Relaxed structures: I-42d AgAlTe2(101) on P63/mmc MoTe2(0001)

2 cells of AgAlTe2(101) on 8 of MoTe2(0001), with [010] along [1-100]; the film is strained by +4.3% and −3.1% in the plane and +0.0% along its normal. The learned potential PET-MAD placed the film on the substrate, for up to three pairs of terminations. DFT then relaxed up to 6 Å on each side of the interface, with the rest of the substrate held and the rest of the film rigid, and the same atoms of each slab alone.

The interface (16 Ag, 16 Al, 32 Mo and 96 Te atoms), relaxed in r2SCAN+rVV10:
160
Lattice="0 6.1415 0 -14.1833 0 0 0 0 64" pbc="T T F"
Te -12.415 1.024 7.499
Te -8.869 1.024 7.499
Te -5.324 1.024 7.499
Te -1.778 1.024 7.499
Te -10.642 4.094 7.499
Te -7.097 4.094 7.499
Te -3.551 4.094 7.499
Te -0.005 4.094 7.499
Mo -10.644 2.048 9.289
Mo -7.099 2.048 9.289
Mo -3.553 2.048 9.289
Mo -0.007 2.048 9.289
Mo -12.417 5.119 9.289
Mo -8.871 5.119 9.289
Mo -5.326 5.119 9.289
Mo -1.78 5.119 9.289
Te -12.416 1.024 11.083
Te -8.87 1.024 11.083
Te -5.325 1.024 11.083
Te -1.779 1.024 11.083
Te -10.643 4.094 11.083
Te -7.098 4.094 11.083
Te -3.552 4.094 11.083
Te -0.006 4.094 11.083
Te -10.637 2.047 14.561
Te -7.092 2.047 14.561
Te -3.546 2.047 14.561
Te 0 2.047 14.561
Te -12.41 5.118 14.561
Te -8.865 5.118 14.561
Te -5.319 5.118 14.561
Te -1.773 5.118 14.561
Mo -12.41 1.024 16.356
Mo -8.865 1.024 16.356
Mo -5.319 1.024 16.356
Mo -1.773 1.024 16.356
Mo -10.637 4.094 16.356
Mo -7.092 4.094 16.356
Mo -3.546 4.094 16.356
Mo 0 4.094 16.356
Te -10.637 2.047 18.151
Te -7.092 2.047 18.151
Te -3.546 2.047 18.151
Te 0 2.047 18.151
Te -12.41 5.118 18.151
Te -8.865 5.118 18.151
Te -5.319 5.118 18.151
Te -1.773 5.118 18.151
Te -12.41 1.024 21.68
Te -8.865 1.024 21.68
Te -5.319 1.024 21.68
Te -1.773 1.024 21.68
Te -10.637 4.094 21.68
Te -7.092 4.094 21.68
Te -3.546 4.094 21.68
Te 0 4.094 21.68
Mo -10.637 2.047 23.476
Mo -7.092 2.047 23.476
Mo -3.546 2.047 23.476
Mo 0 2.047 23.476
Mo -12.41 5.118 23.476
Mo -8.865 5.118 23.476
Mo -5.319 5.118 23.476
Mo -1.773 5.118 23.476
Te -12.41 1.024 25.271
Te -8.865 1.024 25.271
Te -5.319 1.024 25.271
Te -1.773 1.024 25.271
Te -10.637 4.094 25.271
Te -7.092 4.094 25.271
Te -3.546 4.094 25.271
Te 0 4.094 25.271
Te -10.632 2.054 28.742
Te -7.084 2.05 28.742
Te -0.014 2.06 28.738
Te -12.415 5.12 28.745
Te -8.87 5.115 28.738
Te -1.772 5.141 28.75
Te -3.543 2.062 28.762
Te -5.329 5.135 28.75
Mo -12.425 1.042 30.517
Mo -8.851 1.016 30.528
Mo -10.636 4.102 30.544
Mo -7.106 4.091 30.536
Mo -3.547 4.128 30.534
Mo -0.009 4.094 30.539
Mo -5.324 1.039 30.553
Mo -1.762 1.036 30.557
Te -10.629 2.025 32.299
Te -7.1 2.052 32.349
Te -3.541 2.095 32.314
Te -12.423 5.147 32.303
Te -8.866 5.122 32.342
Te -5.342 5.117 32.324
Te -1.77 5.118 32.347
Te -14.172 2.06 32.352
Ag -2.368 4.768 35.372
Te -4.212 0.559 35.515
Te -11.299 3.773 35.516
Ag -9.804 1.656 35.895
Ag -12.809 1.917 36.765
Ag -5.707 4.923 36.817
Te -1.26 3.032 37.129
Te -8.334 6.036 37.203
Al -3.385 1.51 37.749
Al -10.508 4.606 37.812
Te -12.637 6.032 38.55
Te -5.511 2.906 38.566
Al -7.697 1.549 39.168
Al -0.613 4.624 39.154
Te -2.646 0.024 39.786
Te -9.742 3.081 39.808
Ag -11.954 1.615 40.577
Ag -4.862 4.686 40.577
Te -7.025 0.152 41.294
Te -14.117 3.223 41.294
Ag -2.114 1.639 42.007
Ag -9.206 4.71 42.007
Te -11.45 0.028 42.807
Te -4.358 3.099 42.807
Al -6.448 1.596 43.408
Al -13.539 4.667 43.408
Te -8.605 2.971 44.095
Te -1.514 6.042 44.095
Al -10.746 1.589 44.795
Al -3.654 4.659 44.795
Te -5.727 0.043 45.398
Te -12.819 3.114 45.398
Ag -0.852 1.615 46.184
Ag -7.944 4.686 46.184
Te -10.106 0.152 46.9
Te -3.015 3.223 46.9
Ag -5.196 1.639 47.614
Ag -12.287 4.71 47.614
Te -0.348 0.028 48.413
Te -7.44 3.099 48.413
Al -9.529 1.596 49.014
Al -2.437 4.667 49.014
Te -11.687 2.971 49.702
Te -4.595 6.042 49.702
Al -13.828 1.589 50.402
Al -6.736 4.659 50.402
Te -8.809 0.043 51.005
Te -1.717 3.114 51.005
Ag -3.964 1.667 51.775
Ag -11.055 4.738 51.775
Te -13.216 0.17 52.521
Te -6.125 3.241 52.521
Ag -8.132 1.445 53.331
Ag -1.041 4.515 53.331
Te -10.401 3.012 53.867
Te -3.309 6.083 53.867
Al -12.57 1.603 54.648
Al -5.478 4.674 54.648
Al -2.724 2.025 55.256
Al -9.816 5.096 55.256
Te -0.386 3.06 55.616
Te -7.477 6.13 55.616
Te -11.745 0.017 56.526
Te -4.654 3.088 56.526

The strained slab of I-42d AgAlTe2(101) alone (16 Ag, 16 Al and 32 Te atoms), relaxed in r2SCAN+rVV10:
64
Lattice="0 6.1415 0 -14.1833 0 0 0 0 34.56" pbc="T T F"
Te -4.181 0.701 6.699
Te -11.273 3.772 6.698
Ag -9.767 1.774 7.459
Ag -2.674 4.845 7.458
Ag -12.687 1.966 8.141
Ag -5.595 5.037 8.141
Te -1.216 2.962 8.582
Te -8.308 6.033 8.582
Al -3.431 1.512 9.038
Al -10.523 4.583 9.037
Te -5.535 2.948 9.872
Te -12.626 6.018 9.872
Al -7.714 1.572 10.531
Al -0.623 4.643 10.531
Te -2.682 0.04 11.115
Te -9.773 3.111 11.115
Ag -11.959 1.613 11.919
Ag -4.867 4.683 11.919
Te -7.03 0.149 12.635
Te -14.121 3.22 12.635
Ag -2.119 1.636 13.349
Ag -9.211 4.707 13.349
Te -11.455 0.025 14.148
Te -4.363 3.096 14.148
Al -6.452 1.594 14.749
Al -13.544 4.665 14.749
Te -8.61 2.968 15.436
Te -1.519 6.039 15.436
Al -10.751 1.586 16.137
Al -3.659 4.657 16.137
Te -5.732 0.04 16.74
Te -12.824 3.111 16.74
Ag -0.857 1.613 17.525
Ag -7.948 4.683 17.525
Te -10.111 0.149 18.242
Te -3.019 3.22 18.242
Ag -5.201 1.636 18.956
Ag -12.292 4.707 18.956
Te -0.353 0.025 19.755
Te -7.444 3.096 19.755
Al -9.534 1.594 20.356
Al -2.442 4.665 20.356
Te -11.692 2.968 21.043
Te -4.6 6.039 21.043
Al -13.832 1.586 21.744
Al -6.741 4.657 21.744
Te -8.814 0.04 22.347
Te -1.722 3.111 22.347
Ag -3.968 1.664 23.117
Ag -11.06 4.735 23.117
Te -13.221 0.168 23.862
Te -6.13 3.239 23.862
Ag -8.137 1.442 24.673
Ag -1.045 4.513 24.673
Te -10.406 3.01 25.209
Te -3.314 6.08 25.209
Al -12.574 1.601 25.989
Al -5.483 4.672 25.989
Al -2.729 2.023 26.598
Al -9.82 5.094 26.598
Te -0.391 3.057 26.958
Te -7.482 6.128 26.958
Te -11.75 0.015 27.868
Te -4.658 3.086 27.868

The interface (16 Ag, 16 Al, 32 Mo and 96 Te atoms), relaxed in r2SCAN+rVV10:
160
Lattice="0 6.1415 0 -14.1833 0 0 0 0 64" pbc="T T F"
Te -12.415 1.024 7.384
Te -8.869 1.024 7.384
Te -5.324 1.024 7.384
Te -1.778 1.024 7.384
Te -10.642 4.094 7.384
Te -7.097 4.094 7.384
Te -3.551 4.094 7.384
Te -0.005 4.094 7.384
Mo -10.644 2.048 9.174
Mo -7.099 2.048 9.174
Mo -3.553 2.048 9.174
Mo -0.007 2.048 9.174
Mo -12.417 5.119 9.174
Mo -8.871 5.119 9.174
Mo -5.326 5.119 9.174
Mo -1.78 5.119 9.174
Te -12.416 1.024 10.967
Te -8.87 1.024 10.967
Te -5.325 1.024 10.967
Te -1.779 1.024 10.967
Te -10.643 4.094 10.967
Te -7.098 4.094 10.967
Te -3.552 4.094 10.967
Te -0.006 4.094 10.967
Te -10.637 2.047 14.445
Te -7.092 2.047 14.445
Te -3.546 2.047 14.445
Te 0 2.047 14.445
Te -12.41 5.118 14.445
Te -8.865 5.118 14.445
Te -5.319 5.118 14.445
Te -1.773 5.118 14.445
Mo -12.41 1.024 16.241
Mo -8.865 1.024 16.241
Mo -5.319 1.024 16.241
Mo -1.773 1.024 16.241
Mo -10.637 4.094 16.241
Mo -7.092 4.094 16.241
Mo -3.546 4.094 16.241
Mo 0 4.094 16.241
Te -10.637 2.047 18.036
Te -7.092 2.047 18.036
Te -3.546 2.047 18.036
Te 0 2.047 18.036
Te -12.41 5.118 18.036
Te -8.865 5.118 18.036
Te -5.319 5.118 18.036
Te -1.773 5.118 18.036
Te -12.41 1.024 21.565
Te -8.865 1.024 21.565
Te -5.319 1.024 21.565
Te -1.773 1.024 21.565
Te -10.637 4.094 21.565
Te -7.092 4.094 21.565
Te -3.546 4.094 21.565
Te 0 4.094 21.565
Mo -10.637 2.047 23.36
Mo -7.092 2.047 23.36
Mo -3.546 2.047 23.36
Mo 0 2.047 23.36
Mo -12.41 5.118 23.36
Mo -8.865 5.118 23.36
Mo -5.319 5.118 23.36
Mo -1.773 5.118 23.36
Te -12.41 1.024 25.156
Te -8.865 1.024 25.156
Te -5.319 1.024 25.156
Te -1.773 1.024 25.156
Te -10.637 4.094 25.156
Te -7.092 4.094 25.156
Te -3.546 4.094 25.156
Te 0 4.094 25.156
Te -14.167 2.081 28.638
Te -10.633 2.091 28.641
Te -7.088 2.1 28.621
Te -3.525 2.092 28.628
Te -12.407 5.163 28.645
Te -8.858 5.168 28.628
Te -5.311 5.163 28.626
Te -1.765 5.155 28.632
Mo -12.402 1.069 30.446
Mo -8.847 1.07 30.422
Mo -5.312 1.082 30.405
Mo -1.755 1.056 30.427
Mo -10.623 4.146 30.425
Mo -7.09 4.142 30.421
Mo -3.538 4.139 30.426
Mo -0.003 4.125 30.428
Te -14.18 2.086 32.237
Te -10.61 2.104 32.213
Te -7.076 2.098 32.219
Te -3.533 2.081 32.204
Te -12.411 5.143 32.212
Te -8.853 5.172 32.223
Te -5.319 5.188 32.189
Te -1.771 5.152 32.228
Te -11.729 0.645 35.547
Te -4.577 3.634 35.598
Te -1.835 0.614 36.351
Te -8.911 3.678 36.352
Al -6.582 2.64 36.783
Al -13.679 5.74 36.785
Al -10.903 2.263 37.384
Al -3.807 5.322 37.396
Te -6.006 0.537 38.137
Te -13.091 3.635 38.132
Ag -1.15 2.014 38.635
Ag -8.265 5.085 38.644
Te -10.216 0.809 39.479
Te -3.115 3.87 39.487
Ag -5.289 2.29 40.174
Ag -12.378 5.367 40.183
Te -0.44 0.674 40.999
Te -7.532 3.745 40.999
Al -9.621 2.243 41.6
Al -2.53 5.314 41.6
Te -4.687 0.546 42.287
Te -11.779 3.617 42.287
Al -13.92 2.235 42.987
Al -6.828 5.306 42.987
Te -8.901 0.689 43.59
Te -1.809 3.76 43.59
Ag -4.025 2.262 44.376
Ag -11.117 5.332 44.376
Te -13.28 0.798 45.093
Te -6.188 3.869 45.093
Ag -8.369 2.285 45.806
Ag -1.278 5.356 45.806
Te -3.522 0.674 46.605
Te -10.613 3.745 46.605
Al -12.703 2.243 47.207
Al -5.611 5.314 47.207
Te -7.769 0.546 47.894
Te -0.677 3.617 47.894
Al -2.818 2.235 48.594
Al -9.909 5.306 48.594
Te -11.982 0.689 49.197
Te -4.891 3.76 49.197
Ag -7.107 2.262 49.983
Ag -0.015 5.332 49.983
Te -2.178 0.798 50.699
Te -9.27 3.869 50.699
Ag -11.451 2.285 51.413
Ag -4.359 5.356 51.413
Te -6.553 0.688 52.233
Te -13.644 3.759 52.233
Al -1.523 2.226 52.804
Al -8.615 5.297 52.804
Te -10.787 0.535 53.464
Te -3.695 3.606 53.464
Al -5.803 2.176 54.297
Al -12.895 5.246 54.297
Te -0.944 0.536 54.747
Te -8.036 3.606 54.747
Ag -10.745 2.642 55.194
Ag -3.653 5.713 55.194
Ag -13.664 2.451 55.819
Ag -6.573 5.522 55.819
Te -5.074 1.369 56.645
Te -12.165 4.44 56.645

The strained slab of I-42d AgAlTe2(101) alone (16 Ag, 16 Al and 32 Te atoms), relaxed in r2SCAN+rVV10:
64
Lattice="0 6.1415 0 -14.1833 0 0 0 0 34.56" pbc="T T F"
Te -11.707 0.673 6.695
Te -4.617 3.745 6.697
Te -1.784 0.621 7.626
Te -8.877 3.692 7.626
Al -6.526 2.675 7.977
Al -13.616 5.748 7.977
Al -10.875 2.24 8.581
Al -3.782 5.311 8.582
Te -5.955 0.576 9.341
Te -13.046 3.647 9.341
Ag -1.126 2.074 9.891
Ag -8.218 5.145 9.892
Te -10.221 0.807 10.703
Te -3.13 3.878 10.703
Ag -5.295 2.3 11.415
Ag -12.386 5.371 11.415
Te -0.45 0.676 12.223
Te -7.542 3.746 12.223
Al -9.631 2.244 12.825
Al -2.539 5.315 12.825
Te -4.697 0.548 13.512
Te -11.789 3.619 13.512
Al -13.93 2.236 14.212
Al -6.838 5.307 14.212
Te -8.911 0.691 14.815
Te -1.819 3.761 14.815
Ag -4.035 2.263 15.601
Ag -11.127 5.334 15.601
Te -13.29 0.799 16.317
Te -6.198 3.87 16.317
Ag -8.379 2.287 17.031
Ag -1.288 5.357 17.031
Te -3.531 0.676 17.83
Te -10.623 3.746 17.83
Al -12.713 2.244 18.431
Al -5.621 5.315 18.431
Te -7.779 0.548 19.118
Te -0.687 3.619 19.118
Al -2.828 2.236 19.819
Al -9.919 5.307 19.819
Te -11.992 0.691 20.422
Te -4.901 3.761 20.422
Ag -7.117 2.263 21.207
Ag -0.025 5.334 21.207
Te -2.188 0.799 21.924
Te -9.28 3.87 21.924
Ag -11.461 2.287 22.638
Ag -4.369 5.357 22.638
Te -6.563 0.69 23.457
Te -13.654 3.76 23.457
Al -1.533 2.227 24.029
Al -8.625 5.298 24.029
Te -10.797 0.536 24.689
Te -3.705 3.607 24.689
Al -5.813 2.177 25.522
Al -12.905 5.248 25.522
Te -0.954 0.537 25.971
Te -8.046 3.608 25.971
Ag -10.755 2.643 26.419
Ag -3.663 5.714 26.419
Ag -13.674 2.452 27.043
Ag -6.582 5.523 27.043
Te -5.083 1.371 27.87
Te -12.175 4.441 27.87
